Relaxed point defects in CuInHgTe3 (C2221)

Each is one defect in a periodic cell, named by the atoms that it adds and removes. Nearby atoms may have rearranged, and its site needn't be the most stable one. Unless it was free, the lattice is the bulk crystal's, which may come from another functional.

One Te vacancy (Cu8Hg8In8Te23, charge +2), relaxed in r2SCAN:
47
Lattice="3.1617 9.5824 6.3287 3.1617 -9.5824 6.3287 12.6469 0 0" pbc="T T T"
Cu 6.311 -1.489 1.561
Cu 12.632 -1.477 1.555
In 3.157 1.58 1.554
In 9.478 1.561 1.579
Te 4.866 -3.05 3.024
Te 11.202 -3.025 3.052
Te 7.725 -0.024 3.14
Te 14.08 -0.031 3.131
Te 4.829 3.033 3.303
Te 11.146 3.08 3.275
Cu 12.271 1.152 4.396
Hg 3.491 5.181 4.368
In 3.135 -1.632 4.737
Cu 6.398 1.525 4.692
Hg 9.404 4.787 4.694
Hg 6.326 -4.75 4.757
Hg 12.563 -4.765 4.82
In 9.493 -1.543 4.78
Te 4.647 -6.548 6.17
Te 10.933 -6.529 6.241
Te 4.977 -0.004 6.213
Te 7.792 3.048 6.2
Te 8.102 -9.562 6.325
Te 14.419 -9.567 6.322
Te 11.276 -0.004 6.381
Te 10.873 6.522 6.401
Te 14.112 -3.072 6.467
Te 7.782 -3.034 6.465
Te 4.645 6.549 6.473
Hg 15.793 -4.894 7.842
Hg 9.457 -4.796 7.914
Cu 6.301 -1.455 7.895
Cu 12.67 -1.528 7.924
In 9.467 1.57 7.901
Hg 6.368 4.773 7.879
In 16.227 1.163 8.297
Hg 12.271 5.1 8.294
Te 4.754 -3.011 9.285
Te 11.154 -3.033 9.365
Te 7.72 -0.001 9.491
Te 14.038 -0.04 9.524
Te 11.185 2.988 9.645
Te 4.889 3.139 9.679
In 9.5 -1.537 11.089
Cu 6.322 1.494 11.056
Cu 12.704 1.489 11.106
In 15.825 -1.597 11.153

One Te vacancy (Cu8Hg8In8Te23, charge -2), loosely relaxed in r2SCAN:
47
Lattice="3.1617 9.5824 6.3287 3.1617 -9.5824 6.3287 12.6469 0 0" pbc="T T T"
Te 4.968 0.048 0.032
Te 11.241 0 0.022
Cu 6.397 -1.517 1.534
Cu 12.615 -1.538 1.627
In 3.188 1.587 1.632
In 9.467 1.605 1.564
Te 11.049 -3.141 2.93
Te 4.867 -3.036 3.039
Te 7.702 0.037 3.179
Te 14.076 -0.039 3.183
Te 11.155 3.142 3.268
Te 4.654 3.115 3.499
Cu 12.298 1.231 4.448
Hg 6.515 -4.812 4.582
Hg 12.67 -4.685 4.635
In 9.504 -1.612 4.712
In 3.237 -1.547 4.829
Cu 6.271 1.522 4.763
Hg 9.523 4.934 4.944
Hg 2.651 4.778 4.991
Te 4.743 -6.513 6.165
Te 7.795 3.066 6.244
Te 10.93 -6.431 6.254
Te 11.256 -0.038 6.369
Te 4.862 0.117 6.395
Te 4.612 6.526 6.442
Te 7.772 -3.036 6.456
Te 14.121 -3.048 6.463
Te 11.161 6.374 6.669
Hg 13.526 4.084 6.991
In 15.337 1.83 7.745
Hg 15.92 -4.782 7.868
Cu 6.333 -1.389 7.878
Cu 12.665 -1.529 7.99
In 9.54 1.632 7.951
Hg 6.236 4.76 8.015
Hg 9.362 -4.85 8.066
Te 4.838 -2.933 9.34
Te 11.155 -3.077 9.432
Te 11.443 3.148 9.359
Te 7.763 0.039 9.517
Te 14.003 -0.053 9.628
Te 17.429 2.984 9.63
In 15.724 -1.621 11.143
In 9.5 -1.55 11.146
Cu 6.329 1.524 11.115
Cu 12.635 1.604 11.069

One Te vacancy (Cu8Hg8In8Te23, charge +1, atomic moments summing to 0.6 μB), relaxed in r2SCAN:
47
Lattice="3.1617 9.5824 6.3287 3.1617 -9.5824 6.3287 12.6469 0 0" pbc="T T T"
Te 4.951 0.022 0.024
Te 11.254 0.005 0.009
Cu 6.336 -1.512 1.568
Cu 12.632 -1.5 1.558
In 3.151 1.574 1.578
In 9.467 1.566 1.574
Te 4.869 -3.062 3.029
Te 11.237 -3.062 3.077
Te 14.094 -0.061 3.149
Te 7.736 -0.029 3.154
Te 4.852 2.999 3.333
Te 11.157 3.06 3.286
Cu 12.311 1.15 4.429
Hg 3.492 5.143 4.415
Hg 9.426 4.782 4.746
Hg 6.331 -4.759 4.756
Hg 12.744 -4.82 4.774
In 3.219 -1.589 4.787
In 9.515 -1.561 4.771
Cu 6.367 1.441 4.761
Te 4.642 -6.554 6.177
Te 10.956 -6.507 6.216
Te 7.773 3.046 6.217
Te 4.92 0.036 6.338
Te 11.278 -0.016 6.392
Te 10.935 6.548 6.381
Te 7.792 -3.036 6.464
Te 14.125 -3.042 6.467
Te 4.674 6.525 6.502
In 15.647 1.753 7.733
Hg 15.776 -4.881 7.841
Hg 9.468 -4.819 7.923
Cu 6.303 -1.47 7.897
In 9.464 1.569 7.901
Cu 12.678 -1.515 7.962
Hg 6.317 4.703 8.017
Hg 12.305 5.08 8.278
Te 4.784 -3.038 9.295
Te 11.171 -3.055 9.38
Te 7.732 -0.025 9.497
Te 14.061 0.014 9.478
Te 4.836 2.974 9.628
Te 11.198 2.979 9.648
In 9.521 -1.551 11.108
In 15.831 -1.516 11.057
Cu 6.337 1.454 11.072
Cu 12.724 1.462 11.109

One Te vacancy (Cu8Hg8In8Te23, charge -1, atomic moments summing to 0.6 μB), relaxed in r2SCAN:
47
Lattice="3.1617 9.5824 6.3287 3.1617 -9.5824 6.3287 12.6469 0 0" pbc="T T T"
Te 11.23 0.028 0.02
Cu 6.403 -1.524 1.543
Cu 12.58 -1.519 1.64
In 3.189 1.586 1.612
In 9.452 1.619 1.575
Te 11.029 -3.136 2.926
Te 4.874 -3.044 3.033
Te 7.691 0.037 3.179
Te 14.071 -0.028 3.165
Te 11.139 3.143 3.278
Te 4.674 3.116 3.471
Cu 12.282 1.221 4.429
Hg 6.507 -4.806 4.591
Hg 12.608 -4.672 4.655
In 9.485 -1.601 4.709
In 3.207 -1.564 4.793
Cu 6.262 1.518 4.765
Hg 9.518 4.947 4.948
Hg 2.76 4.75 5.035
Te 4.741 -6.497 6.162
Te 10.902 -6.445 6.248
Te 7.789 3.063 6.231
Te 8.121 -9.561 6.34
Te 11.246 -0.038 6.354
Te 4.851 0.089 6.395
Te 14.123 -3.06 6.454
Te 7.763 -3.034 6.45
Te 4.593 6.536 6.483
Te 11.192 6.389 6.641
Hg 13.578 4.034 7.095
In 15.5 1.81 7.812
Hg 15.893 -4.797 7.876
Cu 6.318 -1.43 7.909
In 9.532 1.627 7.942
Hg 9.379 -4.814 8.035
Cu 12.674 -1.517 7.96
Hg 6.261 4.753 7.992
Te 11.171 -3.056 9.425
Te 4.848 -2.999 9.401
Te 11.423 3.155 9.354
Te 7.747 0.038 9.512
Te 13.996 0.002 9.565
Te 17.437 3.02 9.658
In 9.477 -1.559 11.126
In 15.738 -1.575 11.124
Cu 6.339 1.522 11.12
Cu 12.603 1.596 11.057

One In vacancy (Cu8Hg8In7Te24, charge -3), relaxed in r2SCAN:
47
Lattice="3.1617 9.5824 6.3287 3.1617 -9.5824 6.3287 12.6469 0 0" pbc="T T T"
In 9.5 1.566 1.546
Cu 6.321 -1.494 1.575
Cu 12.646 -1.522 1.57
In 3.151 1.566 1.619
Te 11.177 -3.096 3.05
Te 4.815 -3.045 3.026
Te 7.738 0.003 3.154
Te 14.041 -0.022 3.186
Te 4.822 3.069 3.321
Te 11.182 3.053 3.288
Hg 12.896 -4.847 4.647
Hg 6.316 -4.756 4.717
In 9.515 -1.579 4.735
In 3.28 -1.467 4.843
Cu 6.302 1.452 4.765
Cu 12.713 1.578 4.794
Hg 2.909 4.735 4.848
Hg 9.486 4.823 4.788
Te 4.624 -6.531 6.212
Te 10.986 -6.516 6.173
Te 7.781 3.059 6.219
Te 8.073 -9.571 6.327
Te 11.275 0 6.334
Te 14.112 -3.004 6.441
Te 4.832 0.164 6.418
Te 14.291 2.834 6.365
Te 4.635 6.484 6.434
Te 7.804 -3.046 6.451
Te 10.999 6.541 6.461
Hg 12.762 4.658 7.712
Cu 6.267 -1.433 7.806
Hg 9.483 -4.861 7.911
Hg 15.807 -4.755 7.914
In 9.487 1.573 7.911
Cu 12.703 -1.432 8.016
Hg 6.202 4.664 8.112
Te 4.86 -3.006 9.38
Te 11.171 -3.049 9.371
Te 14.15 0.164 9.391
Te 7.7 -0.001 9.481
Te 17.323 2.837 9.455
Te 11.182 3.064 9.61
In 15.696 -1.465 10.973
Cu 12.68 1.451 11.04
Cu 6.264 1.585 11.016
In 9.46 -1.578 11.082
Te 17.578 -0.01 12.622

One interstitial Te atom (Cu8Hg8In8Te25, charge -2), loosely relaxed in r2SCAN:
49
Lattice="3.1617 9.5824 6.3287 3.1617 -9.5824 6.3287 12.6469 0 0" pbc="T T T"
Te 4.89 -0.051 0.158
In 9.444 1.072 1.315
Cu 12.686 -1.367 1.495
In 3.07 1.629 1.495
Cu 6.187 -1.247 2.029
Te 11.134 -2.891 2.985
Te 11.07 2.863 3.073
Te 4.835 -3.056 3.175
Te 14.059 0.038 3.16
Te 4.718 3.109 3.227
Te 7.58 0.266 3.567
Hg 9.388 4.651 4.43
Hg 12.558 -4.655 4.631
Hg 6.615 -4.677 4.721
Cu 12.665 1.606 4.666
In 3.076 -1.604 4.787
In 9.477 -1.396 4.813
Hg 3.165 4.948 4.755
Cu 5.794 1.53 4.897
Te 7.445 3.013 6.035
Te 4.728 -6.337 6.104
Te 11.092 -6.544 6.247
Te 14.225 3.058 6.166
Te 11.312 0.172 6.322
Te 4.669 6.646 6.409
Te 7.938 -3 6.535
Te 14.015 -3.047 6.485
Te 4.799 -0.125 6.476
Te 10.409 4.905 6.975
Te 11.556 8.035 7.032
In 9.703 2.162 7.64
Hg 6.415 4.867 7.783
Hg 9.609 -4.88 7.946
Hg 15.698 -4.894 7.868
Cu 12.651 -1.372 7.901
Cu 6.463 -1.442 7.986
In 15.81 1.609 7.971
Hg 12.898 4.508 8.193
Te 7.964 0.237 9.24
Te 4.874 -3.085 9.253
Te 11.182 -2.945 9.363
Te 14.096 0.011 9.547
Te 4.865 3.202 9.549
Te 11.335 2.852 9.951
Cu 6.613 1.752 10.784
In 9.459 -1.394 11.009
In 16.104 -1.426 10.998
Cu 12.795 1.328 11.357
Te 18.017 0.2 12.36

One interstitial Cu atom (Cu9Hg8In8Te24, charge +1), loosely relaxed in r2SCAN:
49
Lattice="3.1617 9.5824 6.3287 3.1617 -9.5824 6.3287 12.6469 0 0" pbc="T T T"
Cu 12.541 -1.535 1.592
Cu 6.344 -1.446 1.584
In 3.157 1.562 1.586
In 9.45 1.592 1.609
Te 4.882 -3.028 3.03
Te 14.016 -0.02 3.13
Te 11.212 -3.115 3.194
Te 7.716 0.019 3.194
Te 4.853 3.044 3.291
Te 11.22 3.034 3.265
Hg 9.444 4.705 4.648
In 3.158 -1.563 4.709
Cu 12.648 1.461 4.738
Hg 3.186 4.822 4.733
Hg 6.296 -4.752 4.765
In 9.462 -1.551 4.786
Cu 6.325 1.523 4.773
Hg 12.841 -4.961 4.908
Te 4.633 -6.539 6.202
Te 10.918 -6.53 6.227
Te 7.785 3.069 6.234
Te 14.118 3.051 6.158
Te 8.091 -9.563 6.322
Te 4.916 0 6.305
Te 11.239 0.017 6.337
Te 10.962 6.575 6.424
Te 7.783 -3.055 6.464
Te 14.12 -3.018 6.456
Te 4.604 6.549 6.457
Cu 13.347 7.353 7.263
Hg 9.475 -4.781 7.948
Hg 15.814 -4.796 7.879
Cu 6.309 -1.486 7.877
Cu 12.633 -1.47 7.903
In 9.492 1.586 7.915
In 15.803 1.575 7.866
Hg 12.677 4.7 7.926
Hg 6.338 4.842 7.903
Te 4.875 -3.06 9.331
Te 11.198 -3.033 9.386
Te 7.745 -0.032 9.46
Te 14.013 0.052 9.456
Te 4.9 3.017 9.558
Te 11.158 3.081 9.625
In 15.782 -1.56 10.927
Cu 6.421 1.514 10.997
In 9.491 -1.565 11.096
Cu 12.626 1.52 11.062
Te 17.532 0.029 12.62

One interstitial Hg atom (Cu8Hg9In8Te24, charge +2), relaxed in r2SCAN:
49
Lattice="3.1617 9.5824 6.3287 3.1617 -9.5824 6.3287 12.6469 0 0" pbc="T T T"
Te 4.989 -0.044 0.05
Hg 9.491 -1.579 1.578
Cu 6.643 -1.488 1.554
Cu 12.323 -1.49 1.601
In 3.162 1.511 1.58
In 9.489 1.752 1.585
Te 4.971 -2.975 3.005
Te 13.986 -0.052 3.105
Te 4.845 3.05 3.249
Te 11.202 -3.202 3.259
Te 7.761 0.14 3.293
Te 11.266 3.067 3.305
Hg 9.208 4.541 4.492
Hg 6.242 -4.78 4.738
In 3.161 -1.568 4.669
Cu 12.715 1.464 4.739
Hg 3.232 4.803 4.753
In 9.502 -1.578 4.931
Cu 6.161 1.609 4.884
Hg 12.925 -5.036 5.002
Te 4.633 -6.531 6.248
Te 10.875 -6.51 6.202
Te 14.155 3.055 6.165
Te 10.936 6.381 6.233
Te 4.884 -0.037 6.335
Te 7.709 3.065 6.3
Te 11.28 0.059 6.354
Te 7.719 -3.07 6.468
Te 14.136 -3.004 6.454
Te 4.514 6.609 6.479
Hg 9.453 -4.742 7.92
Hg 15.83 -4.742 7.908
Cu 6.32 -1.476 7.909
Cu 12.647 -1.457 7.908
In 9.49 1.584 7.933
In 15.81 1.583 7.89
Hg 12.641 4.623 7.918
Hg 6.317 4.998 7.911
Te 4.924 -3.07 9.354
Te 11.163 -3.006 9.365
Te 7.77 -0.045 9.477
Te 14.026 0.047 9.462
Te 4.939 3.061 9.531
Te 11.143 3.044 9.674
In 15.799 -1.579 10.892
Cu 6.503 1.605 10.93
In 9.492 -1.569 11.149
Cu 12.617 1.461 11.083
Te 17.536 0.147 12.517

One interstitial Hg atom (Cu8Hg9In8Te24, charge +1, atomic moments summing to 0.7 μB), relaxed in r2SCAN:
49
Lattice="3.1617 9.5824 6.3287 3.1617 -9.5824 6.3287 12.6469 0 0" pbc="T T T"
Te 4.97 -0.046 0.04
Cu 6.589 -1.473 1.571
Hg 9.491 -1.511 1.578
Cu 12.381 -1.471 1.587
In 3.164 1.519 1.582
In 9.491 1.62 1.587
Te 4.945 -2.976 3.02
Te 14.007 -0.052 3.118
Te 11.248 -3.216 3.249
Te 11.248 3.01 3.276
Te 4.811 3.066 3.279
Te 7.657 0.166 3.355
Hg 9.301 4.593 4.529
Hg 6.298 -4.753 4.728
In 3.15 -1.583 4.708
Cu 12.718 1.46 4.742
Hg 3.18 4.825 4.767
In 9.487 -1.569 4.855
Cu 6.15 1.613 4.899
Hg 12.827 -4.989 4.955
Te 10.894 -6.569 6.232
Te 4.673 -6.517 6.219
Te 14.14 3.05 6.189
Te 10.881 6.367 6.242
Te 11.28 0.03 6.332
Te 7.721 3.084 6.282
Te 4.864 -0.024 6.359
Te 7.752 -3.056 6.474
Te 14.138 -3.037 6.481
Te 4.538 6.609 6.469
Hg 9.451 -4.796 7.91
Hg 15.84 -4.794 7.916
Cu 6.32 -1.475 7.912
Cu 12.645 -1.475 7.91
In 9.502 1.592 7.895
In 15.8 1.587 7.925
Hg 12.642 4.704 7.912
Hg 6.322 4.97 7.907
Te 11.151 -3.036 9.341
Te 4.893 -3.056 9.356
Te 7.789 -0.026 9.453
Te 14.023 0.023 9.483
Te 4.929 3.085 9.537
Te 11.158 3.048 9.644
Cu 6.51 1.617 10.91
In 15.812 -1.566 10.973
In 9.498 -1.579 11.114
Cu 12.606 1.463 11.079
Te 17.648 0.176 12.459

One interstitial In atom (Cu8Hg8In9Te24, charge +3), loosely relaxed in r2SCAN:
49
Lattice="3.1617 9.5824 6.3287 3.1617 -9.5824 6.3287 12.6469 0 0" pbc="T T T"
Te 4.909 -0.095 0.064
Cu 12.619 -1.525 1.515
In 3.062 1.447 1.524
Cu 6.37 -1.439 1.707
In 9.52 1.585 1.675
Te 11.139 -3.015 3.013
Te 13.994 -0.068 3.143
Te 4.865 3.047 3.085
Te 4.982 -2.963 3.248
Te 7.664 0.111 3.295
Te 11.244 3.055 3.365
Hg 3.22 5.053 4.155
Hg 12.654 -4.724 4.665
Hg 9.665 4.973 4.677
Hg 6.47 -4.839 4.817
In 3.074 -1.585 4.783
In 9.492 -1.532 4.789
Cu 12.768 1.506 4.777
Cu 6.201 1.652 4.88
Te 4.656 -6.556 6.132
Te 11.076 -6.622 6.127
Te 14.334 2.984 6.238
Te 7.966 3.072 6.211
Te 14.426 -9.545 6.323
Te 11.314 0.016 6.338
In 4.697 3.3 6.347
Te 4.858 -0.046 6.427
Te 4.6 6.383 6.435
Te 14.069 -3.092 6.473
Te 7.818 -3.037 6.498
Te 10.978 6.487 6.639
Hg 9.663 -4.817 7.661
Hg 15.736 -4.963 7.789
Cu 12.54 -1.591 7.916
Hg 12.746 4.671 7.949
Hg 6.808 4.974 7.926
Cu 6.345 -1.511 7.968
In 9.544 1.467 7.998
In 15.587 1.246 8.17
Te 4.615 -2.946 9.231
Te 11.114 -3.138 9.383
Te 4.827 3.014 9.437
Te 7.719 -0.04 9.542
Te 11.246 2.994 9.64
Te 13.854 -0.229 9.679
Cu 6.28 1.523 11.007
In 9.486 -1.633 11.091
In 15.779 -1.614 11.245
Cu 12.593 1.441 11.189

One interstitial In atom (Cu8Hg8In9Te24, charge +1), relaxed in r2SCAN:
49
Lattice="3.1617 9.5824 6.3287 3.1617 -9.5824 6.3287 12.6469 0 0" pbc="T T T"
In 3.128 1.542 1.549
Cu 6.272 -1.464 1.597
Cu 12.646 -1.536 1.595
In 9.476 1.602 1.619
Te 4.849 -3.043 3.042
Te 11.156 -3.108 3.206
Te 7.739 -0.022 3.159
Te 14.033 -0.015 3.157
Te 4.948 2.945 3.203
Te 11.165 3.072 3.318
Hg 3.336 4.765 4.454
In 3.16 -1.572 4.739
Cu 12.654 1.505 4.725
Hg 9.465 4.831 4.749
Hg 12.756 -4.838 4.843
Hg 6.27 -4.705 4.811
In 9.479 -1.525 4.806
Cu 6.375 1.452 4.756
Te 4.616 -6.512 6.22
Te 10.965 -6.543 6.199
Te 7.796 3.048 6.185
Te 14.123 3.051 6.185
Te 8.094 -9.563 6.32
Te 14.416 -9.498 6.327
Te 4.92 0.01 6.302
Te 11.266 0.043 6.334
In 14.302 6.311 6.418
Te 4.788 6.512 6.4
Te 7.794 -3.028 6.473
Te 14.134 -3.023 6.467
Te 10.868 6.57 6.472
Hg 9.506 -4.792 7.866
Hg 15.771 -4.826 7.926
Cu 12.624 -1.487 7.878
Cu 6.337 -1.446 7.866
In 9.455 1.561 7.892
In 15.809 1.577 7.876
Hg 6.383 4.716 7.956
Hg 12.407 4.654 8.065
Te 4.861 -3.009 9.25
Te 11.198 -3.056 9.331
Te 14.003 0.031 9.434
Te 7.716 0.005 9.484
Te 4.855 3.031 9.602
Te 11.056 2.976 9.737
In 9.552 -1.521 11.004
In 15.762 -1.502 11.009
Cu 6.365 1.53 11.057
Cu 12.672 1.483 11.081

One interstitial In atom (Cu8Hg8In9Te24, charge +2, atomic moments summing to 0.7 μB), relaxed in r2SCAN:
49
Lattice="3.1617 9.5824 6.3287 3.1617 -9.5824 6.3287 12.6469 0 0" pbc="T T T"
Te 4.923 -0.062 0.049
In 3.084 1.461 1.549
Cu 6.377 -1.457 1.65
Cu 12.607 -1.524 1.559
In 9.506 1.578 1.633
Te 11.149 -3.055 3.032
Te 4.877 3.049 3.086
Te 4.964 -2.985 3.179
Te 13.996 -0.06 3.165
Te 7.706 0.061 3.242
Te 11.215 3.035 3.34
Hg 3.179 5.002 4.356
Hg 12.664 -4.744 4.696
Hg 9.625 4.926 4.697
Hg 6.413 -4.827 4.808
In 3.103 -1.596 4.768
In 9.497 -1.555 4.767
Cu 12.691 1.478 4.783
Cu 6.28 1.591 4.828
Te 11.037 -6.592 6.147
Te 4.647 -6.564 6.167
Te 14.204 3.011 6.204
Te 7.977 3.08 6.23
Te 14.424 -9.563 6.334
In 4.741 3.271 6.284
Te 4.87 -0.05 6.396
Te 11.294 -0.024 6.351
Te 14.105 -3.1 6.468
Te 7.814 -3.043 6.47
Te 4.63 6.493 6.456
Te 10.986 6.507 6.572
Hg 9.624 -4.797 7.723
Hg 15.768 -4.929 7.849
Cu 12.602 -1.585 7.905
Cu 6.359 -1.499 7.927
Hg 12.7 4.687 7.933
In 9.545 1.489 7.981
Hg 6.614 4.877 8.037
In 15.627 1.36 8.101
Te 4.7 -2.968 9.254
Te 11.147 -3.106 9.378
Te 7.729 -0.032 9.519
Te 13.902 -0.168 9.627
Te 4.832 3.008 9.576
Te 11.221 3.01 9.647
Cu 6.313 1.49 11.041
In 9.503 -1.597 11.084
Cu 12.611 1.453 11.148
In 15.802 -1.598 11.189

Te in place of one Cu atom (Cu7Hg8In8Te25, charge +3), relaxed in r2SCAN:
48
Lattice="3.1617 9.5824 6.3287 3.1617 -9.5824 6.3287 12.6469 0 0" pbc="T T T"
In 3.258 1.648 1.475
Te 12.678 -1.727 1.581
Cu 6.328 -1.486 1.579
In 9.409 1.653 1.688
Te 4.875 -3.028 3.029
Te 7.689 -0.003 3.172
Te 10.931 -3.325 3.268
Te 14.208 0.208 3.35
Te 4.891 3.04 3.28
Te 11.177 3.082 3.31
Hg 3.015 4.709 4.537
Hg 9.478 4.863 4.732
Hg 6.325 -4.721 4.765
In 3.25 -1.623 4.822
Cu 6.34 1.505 4.758
Cu 12.582 1.555 4.815
Hg 12.761 -4.866 4.931
In 9.407 -1.468 4.856
Te 4.64 -6.509 6.186
Te 10.917 -6.549 6.217
Te 7.839 3.05 6.166
Te 14.142 3.041 6.201
Te 4.891 6.237 6.18
Te 4.963 0.026 6.339
Te 11.264 0.012 6.359
Te 7.779 -3.053 6.493
Te 14.137 -3.028 6.481
Te 10.945 6.559 6.456
Hg 12.44 4.604 7.76
Hg 9.487 -4.794 7.913
Hg 15.805 -4.84 7.903
Cu 6.317 -1.471 7.904
Cu 12.673 -1.474 7.91
In 15.818 1.541 7.909
In 9.493 1.594 7.908
Hg 6.519 4.622 8.049
Te 11.206 -3.053 9.318
Te 4.834 -3.024 9.318
Te 7.723 0.014 9.452
Te 14.024 0.025 9.476
Te 4.835 3.049 9.617
Te 11.137 3.048 9.663
In 15.737 -1.62 10.996
In 9.578 -1.472 10.952
Cu 6.397 1.555 10.996
Cu 12.641 1.496 11.054
Te 17.43 0.21 12.468
Te 11.291 -0.008 12.64

Te in place of one Cu atom (Cu7Hg8In8Te25, charge +1), relaxed in r2SCAN:
48
Lattice="3.1617 9.5824 6.3287 3.1617 -9.5824 6.3287 12.6469 0 0" pbc="T T T"
In 3.246 1.551 1.462
Cu 6.317 -1.502 1.573
In 9.427 1.59 1.646
Te 11.952 -1.163 2.145
Te 4.896 -3.105 2.992
Te 7.703 -0.049 3.171
Te 4.874 2.999 3.252
Te 11.209 3.028 3.286
Te 14.251 0.218 3.419
Te 10.843 -3.435 3.456
Cu 6.328 1.464 4.731
Hg 9.491 4.797 4.681
Hg 3.347 4.865 4.709
Hg 6.337 -4.775 4.755
In 3.297 -1.662 4.766
Hg 12.879 -4.998 4.906
In 9.357 -1.543 4.92
Cu 12.665 1.651 4.898
Te 7.848 3.001 6.136
Te 4.64 -6.561 6.184
Te 10.923 -6.528 6.224
Te 14.227 3.173 6.223
Te 4.952 0.006 6.345
Te 11.272 0.019 6.317
Te 4.765 6.593 6.347
Te 14.187 -3.067 6.438
Te 10.922 6.536 6.424
Te 7.679 -3.079 6.555
Hg 6.392 4.809 7.699
Cu 12.702 -1.481 7.823
Hg 12.471 4.648 7.771
Hg 15.842 -4.854 7.923
Hg 9.45 -4.807 7.902
In 9.492 1.55 7.899
In 15.825 1.578 7.904
Cu 6.249 -1.491 7.964
Te 11.273 -3.096 9.23
Te 4.852 -3.098 9.39
Te 14.038 0.008 9.424
Te 7.788 -0.065 9.453
Te 4.964 3.079 9.488
Te 11.149 3.018 9.626
Cu 6.46 1.546 10.901
In 9.621 -1.648 10.953
In 15.73 -1.647 10.971
Cu 12.696 1.505 11.032
Te 17.359 0.258 12.338
Te 11.317 -0.033 12.581

Te in place of one Hg atom (Cu8Hg7In8Te25, charge +1, atomic moments summing to 0.7 μB), relaxed in r2SCAN:
48
Lattice="3.1617 9.5824 6.3287 3.1617 -9.5824 6.3287 12.6469 0 0" pbc="T T T"
In 9.391 1.498 1.516
Cu 6.323 -1.53 1.571
Cu 12.645 -1.469 1.582
In 3.224 1.487 1.583
Te 4.769 -3.022 2.998
Te 11.196 -3.036 3.045
Te 7.671 -0.02 3.164
Te 14.016 0.027 3.163
Te 4.795 3.092 3.285
Te 10.973 2.898 3.426
Hg 6.34 -4.636 4.633
In 9.48 -1.565 4.73
Cu 6.291 1.538 4.699
Hg 3.141 4.924 4.743
Hg 12.728 -4.632 4.829
In 3.131 -1.534 4.756
Cu 12.615 1.468 4.794
Hg 9.402 4.942 4.841
Te 4.759 -6.719 6.006
Te 10.982 -6.483 6.165
Te 7.795 3.03 6.185
Te 14.125 3.073 6.155
Te 4.921 0.049 6.297
Te 7.809 -3.059 6.443
Te 11.26 -0.047 6.366
Te 11.007 6.526 6.488
Te 4.65 6.555 6.478
Te 14.201 -3.012 6.556
Cu 6.367 -1.434 7.81
Hg 9.475 -4.865 7.902
In 9.491 1.572 7.91
In 15.795 1.592 7.888
Hg 6.288 4.714 7.898
Hg 12.72 4.732 7.935
Cu 12.664 -1.505 7.953
Te 16.155 -5.33 8.205
Te 11.143 -3.056 9.349
Te 4.891 -2.875 9.369
Te 7.72 -0.011 9.462
Te 14.019 0.055 9.492
Te 11.157 3.073 9.621
Te 17.443 3.078 9.626
Cu 6.243 1.449 10.981
In 9.483 -1.563 11.076
In 15.752 -1.511 11.079
Cu 12.646 1.552 11.079
Te 11.306 -0.026 12.627
Te 17.563 0.001 12.65

Te in place of one In atom (Cu8Hg8In7Te25, charge +1), loosely relaxed in r2SCAN:
48
Lattice="3.1617 9.5824 6.3287 3.1617 -9.5824 6.3287 12.6469 0 0" pbc="T T T"
Te 4.909 -0.026 0.017
Cu 6.32 -1.511 1.572
Cu 12.644 -1.515 1.567
In 3.152 1.567 1.584
In 9.497 1.564 1.578
Te 11.185 -3.068 3.033
Te 4.858 -3.05 3.032
Te 7.736 -0.031 3.132
Te 14.032 -0.014 3.141
Te 4.846 3.044 3.286
Te 11.15 3.079 3.277
Hg 6.333 -4.75 4.737
In 3.149 -1.581 4.72
In 9.49 -1.588 4.74
Cu 6.384 1.51 4.682
Cu 12.599 1.488 4.674
Hg 3.17 4.825 4.717
Hg 12.632 -4.755 4.773
Hg 9.47 4.831 4.759
Te 13.975 3.113 6.085
Te 4.653 -6.503 6.216
Te 10.961 -6.537 6.213
Te 5.077 -0.067 6.217
Te 7.814 3.043 6.2
Te 11.244 -0.001 6.306
Te 14.414 9.572 6.333
Te 7.806 -3.061 6.455
Te 14.126 -3.039 6.461
Te 4.627 6.508 6.453
Te 10.952 6.532 6.454
Hg 9.481 -4.832 7.909
Hg 15.804 -4.807 7.91
Cu 6.353 -1.508 7.915
Cu 12.608 -1.514 7.893
In 9.485 1.548 7.911
Te 15.811 1.581 7.911
Hg 6.357 4.776 7.872
Hg 12.611 4.781 7.952
Te 11.165 -3.062 9.364
Te 4.845 -3.038 9.356
Te 7.726 -0.006 9.506
Te 13.89 -0.061 9.58
Te 11.155 3.046 9.622
Te 4.997 3.117 9.741
In 9.48 -1.59 11.076
In 15.814 -1.579 11.088
Cu 6.375 1.486 11.138
Cu 12.597 1.514 11.131

Cu in place of one Te atom (Cu9Hg8In8Te23, charge +1), relaxed in r2SCAN:
48
Lattice="3.1617 9.5824 6.3287 3.1617 -9.5824 6.3287 12.6469 0 0" pbc="T T T"
Te 11.27 0.039 0.036
Cu 6.366 -1.486 1.582
Cu 12.66 -1.504 1.624
In 3.224 1.62 1.567
In 9.511 1.627 1.611
Te 4.874 -3.055 3.008
Te 11.149 -3.09 2.991
Te 7.728 0.032 3.165
Te 14.126 0.01 3.167
Te 11.221 3.164 3.321
Te 4.779 3.097 3.409
Cu 12.432 1.299 4.533
Hg 12.648 -4.775 4.704
Hg 6.388 -4.742 4.705
In 9.488 -1.574 4.72
In 3.207 -1.605 4.774
Cu 6.309 1.493 4.754
Hg 9.486 4.9 4.859
Hg 2.899 4.594 5.089
Cu 13.86 2.776 5.955
Te 4.677 -6.514 6.156
Te 10.93 -6.504 6.242
Te 7.795 3.07 6.215
Te 4.888 0.041 6.351
Te 11.283 -0.016 6.373
Te 14.12 -3.077 6.454
Te 7.776 -3.005 6.47
Te 4.59 6.501 6.474
Te 11.082 6.535 6.501
Hg 12.915 4.555 7.619
In 15.593 1.777 7.662
Hg 15.921 -4.755 7.881
Cu 6.281 -1.468 7.949
In 9.502 1.614 7.925
Hg 9.444 -4.792 7.954
Cu 12.684 -1.518 7.956
Hg 6.278 4.743 7.972
Te 11.178 -3.05 9.395
Te 14.049 0.054 9.445
Te 4.917 -3.093 9.486
Te 7.74 0.019 9.492
Te 11.287 3.102 9.534
Te 17.401 2.983 9.555
In 15.826 -1.496 11.047
Cu 12.655 1.507 11.049
In 9.462 -1.586 11.091
Cu 6.314 1.495 11.065
Te 11.278 -0.012 12.641
